Relaxed structures: F-43m ScPtSb(110) on P42/mnm TiO2(110)

2 cells of ScPtSb(110) on 3 of TiO2(110), with [001] along [1-10]; the film is strained by +2.4% and −1.0% in the plane and −0.6% along its normal. The learned potential PET-MAD placed the film on the substrate, for up to three pairs of terminations. DFT then relaxed up to 6 Å on each side of the interface, with the rest of the substrate held and the rest of the film rigid, and the same atoms of each slab alone.

The interface (72 O, 20 Pt, 20 Sb, 20 Sc and 36 Ti atoms), relaxed in r2SCAN+rVV10:
168
Lattice="0 6.4877 0 -8.8722 0 0 0 0 56" pbc="T T F"
O -8.862 6.484 7.597
O -5.905 6.484 7.597
O -2.947 6.484 7.597
Ti -7.375 0.003 8.659
Ti -4.418 0.003 8.659
Ti -1.461 0.003 8.659
O -7.389 2.026 8.725
O -4.431 2.026 8.725
O -1.474 2.026 8.725
O -7.388 4.46 8.731
O -4.43 4.46 8.731
O -1.473 4.46 8.731
Ti -8.869 3.245 9.053
Ti -5.911 3.245 9.053
Ti -2.954 3.245 9.053
O -5.915 0.003 10.136
O -2.957 0.003 10.136
O 0 0.003 10.136
O -5.915 3.242 10.85
O -2.957 3.242 10.85
O 0 3.242 10.85
Ti -8.861 6.487 11.988
Ti -5.903 6.487 11.988
Ti -2.946 6.487 11.988
O -7.394 1.298 12.097
O -4.436 1.298 12.097
O -1.479 1.298 12.097
O -7.394 5.187 12.096
O -4.437 5.187 12.096
O -1.48 5.187 12.096
Ti -7.394 3.243 12.208
Ti -4.437 3.243 12.208
Ti -1.479 3.243 12.208
O -5.915 3.244 13.384
O -2.957 3.244 13.384
O 0 3.244 13.384
O -5.915 0 14.088
O -2.957 0 14.088
O 0 0 14.088
Ti -7.394 0 15.358
Ti -4.436 0 15.358
Ti -1.479 0 15.358
O -7.394 1.974 15.358
O -4.436 1.974 15.358
O -1.479 1.974 15.358
Ti -5.915 3.244 15.358
Ti -2.957 3.244 15.358
Ti 0 3.244 15.358
O -7.394 4.514 15.358
O -4.436 4.514 15.358
O -1.479 4.514 15.358
O -5.915 0 16.628
O -2.957 0 16.628
O 0 0 16.628
O -5.915 3.244 17.332
O -2.957 3.244 17.332
O 0 3.244 17.332
Ti -5.915 0 18.602
Ti -2.957 0 18.602
Ti 0 0 18.602
O -7.394 1.27 18.602
O -4.436 1.27 18.602
O -1.479 1.27 18.602
Ti -7.394 3.244 18.602
Ti -4.436 3.244 18.602
Ti -1.479 3.244 18.602
O -7.394 5.218 18.602
O -4.436 5.218 18.602
O -1.479 5.218 18.602
O -5.915 3.244 19.872
O -2.957 3.244 19.872
O 0 3.244 19.872
O -5.915 0 20.576
O -2.957 0 20.576
O 0 0 20.576
Ti -7.375 0.026 21.811
Ti -4.465 0.023 21.815
Ti -1.484 0.018 21.756
O -4.441 1.965 21.85
Ti -8.867 3.257 21.821
Ti -2.968 3.253 21.812
O -7.386 1.965 21.854
O -1.478 1.965 21.864
Ti -5.917 3.266 21.902
O -7.395 4.518 21.86
O -4.433 4.519 21.857
O -1.478 4.518 21.882
O -8.857 0.01 23.126
O -2.971 0.01 23.127
O -5.913 6.47 23.158
O -8.816 3.215 23.839
O -3.017 3.214 23.83
O -5.906 3.245 23.887
Ti -2.954 0.003 24.941
Ti -0.004 0.002 24.939
Ti -1.505 3.256 24.971
O -1.478 5.21 25.048
O -1.478 1.236 25.139
Ti -5.915 6.445 25.058
O -7.399 1.235 25.235
O -4.43 1.236 25.237
Ti -7.455 3.233 25.205
Ti -4.433 3.234 25.174
O -7.427 5.221 25.224
O -4.402 5.22 25.224
O -2.845 3.245 26.404
O -0.095 3.24 26.415
O -5.917 3.254 26.419
Sc -1.481 3.122 27.96
Sb -5.91 6.333 28.135
Sb -1.472 6.361 28.169
Sc -5.908 2.94 28.349
Pt -8.133 1.374 28.452
Pt -3.685 1.371 28.451
Sb -8.17 3.125 30.44
Sb -3.645 3.124 30.44
Pt -1.472 4.722 30.416
Sc -8.11 6.323 30.431
Sc -3.705 6.322 30.432
Pt -5.907 4.698 30.455
Sc -5.907 3.104 32.641
Sc -1.47 3.109 32.644
Pt -8.128 1.495 32.668
Pt -3.684 1.495 32.668
Sb -1.47 6.344 32.655
Sb -5.906 6.353 32.664
Sb -8.124 3.104 34.879
Sb -3.688 3.104 34.879
Pt -5.906 4.73 34.879
Pt -1.47 4.73 34.879
Sc -8.124 6.353 34.879
Sc -3.688 6.353 34.879
Pt -8.124 1.486 37.106
Pt -3.688 1.486 37.106
Sc -5.906 3.109 37.106
Sc -1.47 3.109 37.106
Sb -5.906 6.348 37.106
Sb -1.47 6.348 37.106
Sb -8.124 3.104 39.334
Sb -3.688 3.104 39.334
Pt -5.906 4.73 39.334
Pt -1.47 4.73 39.334
Sc -8.124 6.353 39.334
Sc -3.688 6.353 39.334
Pt -8.124 1.486 41.561
Pt -3.688 1.486 41.561
Sc -5.906 3.109 41.562
Sc -1.47 3.109 41.562
Sb -5.906 6.348 41.562
Sb -1.47 6.348 41.562
Sb -8.124 3.104 43.789
Sb -3.688 3.104 43.789
Pt -5.906 4.73 43.789
Pt -1.47 4.73 43.789
Sc -8.124 6.353 43.789
Sc -3.688 6.353 43.789
Pt -8.127 1.472 46.016
Pt -3.691 1.472 46.016
Sc -5.904 3.085 46.027
Sc -1.468 3.085 46.027
Sb -5.906 6.367 46.002
Sb -1.469 6.367 46.002
Pt -5.905 4.661 48.05
Pt -1.469 4.661 48.05
Sc -8.121 6.267 48.146
Sc -3.685 6.267 48.146
Sb -8.122 3.023 48.418
Sb -3.686 3.023 48.418

The strained slab of F-43m ScPtSb(110) alone (20 Pt, 20 Sb and 20 Sc atoms), relaxed in r2SCAN+rVV10:
60
Lattice="0 6.4877 0 -8.8722 0 0 0 0 33.6" pbc="T T F"
Sb -5.892 6.212 6.618
Sb -1.456 6.212 6.618
Sc -5.892 2.99 6.873
Sc -1.456 2.99 6.873
Pt -8.11 1.413 6.999
Pt -3.674 1.413 6.999
Sb -8.11 3.098 9.025
Sb -3.674 3.098 9.025
Pt -5.892 4.647 9.032
Pt -1.456 4.647 9.032
Sc -8.11 6.293 8.983
Sc -3.674 6.293 8.983
Pt -8.11 1.456 11.237
Pt -3.674 1.456 11.237
Sc -5.892 3.063 11.238
Sc -1.456 3.063 11.238
Sb -5.892 6.315 11.223
Sb -1.456 6.315 11.223
Sb -8.11 3.076 13.454
Sb -3.674 3.076 13.454
Pt -5.892 4.702 13.453
Pt -1.456 4.702 13.453
Sc -8.11 6.324 13.454
Sc -3.674 6.324 13.454
Pt -8.11 1.458 15.681
Pt -3.674 1.458 15.681
Sc -5.892 3.081 15.681
Sc -1.456 3.081 15.681
Sb -5.892 6.32 15.681
Sb -1.456 6.32 15.681
Sb -8.11 3.076 17.909
Sb -3.674 3.076 17.909
Pt -5.892 4.702 17.909
Pt -1.456 4.702 17.909
Sc -8.11 6.324 17.909
Sc -3.674 6.324 17.909
Pt -8.11 1.458 20.136
Pt -3.674 1.458 20.136
Sc -5.892 3.081 20.136
Sc -1.456 3.081 20.136
Sb -5.892 6.32 20.136
Sb -1.456 6.32 20.136
Sb -8.11 3.076 22.364
Sb -3.674 3.076 22.364
Pt -5.892 4.702 22.364
Pt -1.456 4.702 22.364
Sc -8.11 6.324 22.364
Sc -3.674 6.324 22.364
Pt -8.113 1.444 24.591
Pt -3.677 1.444 24.591
Sc -5.891 3.056 24.602
Sc -1.454 3.056 24.602
Sb -5.892 6.339 24.577
Sb -1.456 6.339 24.577
Pt -5.891 4.632 26.625
Pt -1.455 4.632 26.625
Sc -8.107 6.239 26.721
Sc -3.671 6.239 26.721
Sb -8.108 2.995 26.992
Sb -3.672 2.995 26.992
